Relaxed structures from a DFT study of the gas-phase abstraction Ru(EtCp)2 + H → Ru(cyclo[C(CHCH3)CHCHCHCH])(EtCp) + H2

They can include metastable forms and fragments. Learned potentials proposed many of the starting structures.

The reactants' complex (14 C, 19 H and 1 Ru atoms, doublet), relaxed in ωB97X-D3(BJ):
34
pbc="F F F"
Ru -0.079 -0.114 0.036
C 1.34 -3.519 -0.758
H 1.828 -4.24 -1.433
H 1.023 -4.071 0.141
H 0.434 -3.134 -1.251
C 2.286 -2.373 -0.404
H 2.645 -1.886 -1.326
H 3.182 -2.777 0.1
C 1.672 -1.319 0.478
C 2.026 0.071 0.494
H 2.761 0.541 -0.16
C 1.264 0.726 1.513
H 1.317 1.783 1.773
C 0.431 -0.257 2.136
H -0.266 -0.082 2.954
C 0.685 -1.516 1.501
H 0.207 -2.461 1.755
C -1.971 2.925 1.231
H -2.03 3.982 1.533
H -1.218 2.423 1.858
H -2.948 2.465 1.448
C -1.61 2.798 -0.248
H -0.667 3.33 -0.45
H -2.383 3.297 -0.86
C -1.463 1.377 -0.725
C -0.602 0.933 -1.783
H 0.081 1.567 -2.348
C -0.801 -0.472 -1.975
H -0.296 -1.096 -2.712
C -1.788 -0.906 -1.034
H -2.171 -1.921 -0.927
C -2.197 0.232 -0.267
H -2.943 0.226 0.526
H 2.252 3.466 -0.82
